Relaxed structures from a DFT study of these cases:
- an inhibitor layer of butanal (bound by butanal + H* → C4H9O*) on Si(100)-(2×1), with one H on each dimer atom
- a full inhibitor layer of butanal (bound by butanal + H* → C4H9O*) on Si(100)-(2×1), with one H on each dimer atom

They can include metastable forms and reference structures, such as a clean host or a free molecule. Learned potentials proposed many of the starting structures, and made any amorphous part.

A slab (C28H80O7Si56), relaxed in r2SCAN+rVV10 with the first 32 atoms held:
171
Lattice="10.8715 0 0 0 10.8715 0 0 0 30" pbc="T T F"
H 0.806 0.806 6.005
H 6.239 0.804 6
H 1.912 1.912 6.005
H 7.35 1.914 6
H 3.524 3.524 6.005
H 8.957 3.522 6
H 4.63 4.63 6.005
H 10.068 4.632 6
H 0.804 6.239 6
H 6.242 6.242 6.005
H 7.348 7.348 6.005
H 1.914 7.35 6
H 3.522 8.957 6
H 8.959 8.959 6.005
H 4.632 10.068 6
H 10.066 10.066 6.005
Si 0 0 6.928
Si 5.436 0 6.928
Si 2.718 2.718 6.928
Si 8.154 2.718 6.928
Si 0 5.436 6.928
Si 5.436 5.436 6.928
Si 2.718 8.154 6.928
Si 8.154 8.154 6.928
Si 4.077 1.359 8.287
Si 9.513 1.359 8.287
Si 1.359 4.077 8.287
Si 6.795 4.077 8.287
Si 4.077 6.795 8.287
Si 9.513 6.795 8.287
Si 1.359 9.513 8.287
Si 6.795 9.513 8.287
Si 8.136 0.015 9.644
Si 5.456 2.699 9.644
Si 10.853 2.738 9.644
Si 8.172 5.42 9.645
Si 2.695 5.458 9.642
Si 0.02 8.126 9.644
Si 5.415 8.176 9.644
Si 2.74 10.853 9.641
Si 1.373 1.368 10.927
Si 4.081 4.088 10.925
Si 6.8 6.808 10.934
Si 9.515 9.504 10.93
Si 6.797 1.356 11.068
Si 9.51 4.077 11.068
Si 1.35 6.782 11.077
Si 4.071 9.512 11.071
Si 5.44 5.447 12.25
Si 0.016 10.866 12.233
Si 2.723 2.741 12.256
Si 8.156 8.159 12.276
Si 5.429 0.006 12.458
Si 8.16 2.714 12.46
Si 10.857 5.424 12.48
Si 2.708 8.146 12.457
Si 9.594 1.285 13.697
Si 4.028 1.441 13.715
Si 1.401 3.998 13.75
Si 6.738 4.137 13.713
Si 4.123 6.733 13.72
Si 6.846 9.475 13.735
Si 1.293 9.562 13.72
Si 9.436 6.834 13.754
Si 2.265 0.475 14.92
Si 0.512 2.164 14.949
Si 4.946 3.252 14.936
Si 3.194 4.946 14.942
Si 7.587 5.952 14.95
Si 5.91 7.688 14.931
Si 10.362 8.653 14.93
Si 8.656 10.403 14.936
O 2.916 0.094 16.391
O 8.369 0.172 16.434
H 0.134 2.516 16.355
O 5.483 2.973 16.482
O 2.869 5.486 16.475
O 5.607 8.198 16.475
O 0.003 8.273 16.463
O 7.782 5.681 16.573
H 8.037 3.648 16.89
H 9.531 4.608 16.883
H 0.865 5.224 16.914
H 6.419 10.617 17
H 3.582 2.442 17.161
C 8.476 4.606 17.198
H 5.171 6.307 17.246
H 8.935 7.98 17.182
H 2.075 9.246 17.177
C 1.851 5.107 17.386
C 7.435 10.614 17.418
C 4.623 2.49 17.511
C 5.126 7.365 17.531
C 9.981 7.926 17.516
C 2.279 10.283 17.466
H 4.917 1.462 17.738
H 1.959 4.047 17.663
H 4.072 7.612 17.698
H 7.651 9.584 17.717
H 1.312 10.756 17.688
H 10.167 6.88 17.783
H 7.257 1.683 18.254
H 1.762 7.022 18.31
H 4.405 4.384 18.445
H 4.163 9.922 18.375
H 10.032 9.868 18.389
H 6.982 7.305 18.548
C 7.554 0.685 18.594
C 1.977 5.992 18.613
C 4.728 3.379 18.73
C 8.367 4.801 18.697
C 10.226 8.835 18.701
C 3.2 10.357 18.666
C 5.956 7.609 18.771
H 3.379 0.537 18.887
H 8.615 0.749 18.861
H 8.761 5.793 18.943
H 3.022 5.972 18.933
H 5.785 3.456 19.008
H 7.305 4.831 18.962
H 5.971 8.683 18.973
H 0.415 8.78 18.951
H 10.117 3.642 19.181
H 8.618 2.776 19.359
H 5.683 0.21 19.534
C 9.083 3.745 19.525
H 0.041 5.63 19.47
H 2.87 2.76 19.637
H 8.332 8.533 19.666
H 2.518 8.609 19.704
C 6.737 0.279 19.812
C 1.088 5.58 19.776
H 5.377 5.8 19.769
C 3.924 2.872 19.922
C 9.392 8.495 19.927
C 2.664 9.672 19.912
H 1.28 4.53 20.025
C 5.447 6.866 19.997
H 1.676 10.081 20.149
H 7.032 10.146 20.13
H 4.274 1.872 20.187
H 4.427 7.197 20.225
H 9.587 7.462 20.235
H 6.615 2.25 20.713
H 1.008 7.476 20.829
H 9.528 10.475 20.797
H 3.64 4.766 20.944
H 4.573 9.452 20.924
C 6.892 1.231 20.989
C 9.053 4.073 21.011
C 1.29 6.44 21.017
H 7.332 6.662 21.048
C 4.032 3.769 21.147
C 9.661 9.432 21.096
C 3.569 9.828 21.127
H 9.501 5.049 21.212
C 6.329 7.055 21.224
H 7.926 1.26 21.341
H 2.335 6.44 21.338
H 3.662 0.006 21.415
H 8.024 4.107 21.38
H 5.074 3.884 21.458
H 6.431 8.113 21.482
H 10.685 9.326 21.465
H 9.593 3.33 21.602
H 6.262 0.929 21.829
H 0.688 6.08 21.854
H 8.985 9.236 21.932
H 3.476 3.357 21.992
H 3.177 9.281 21.986
H 5.915 6.54 22.094
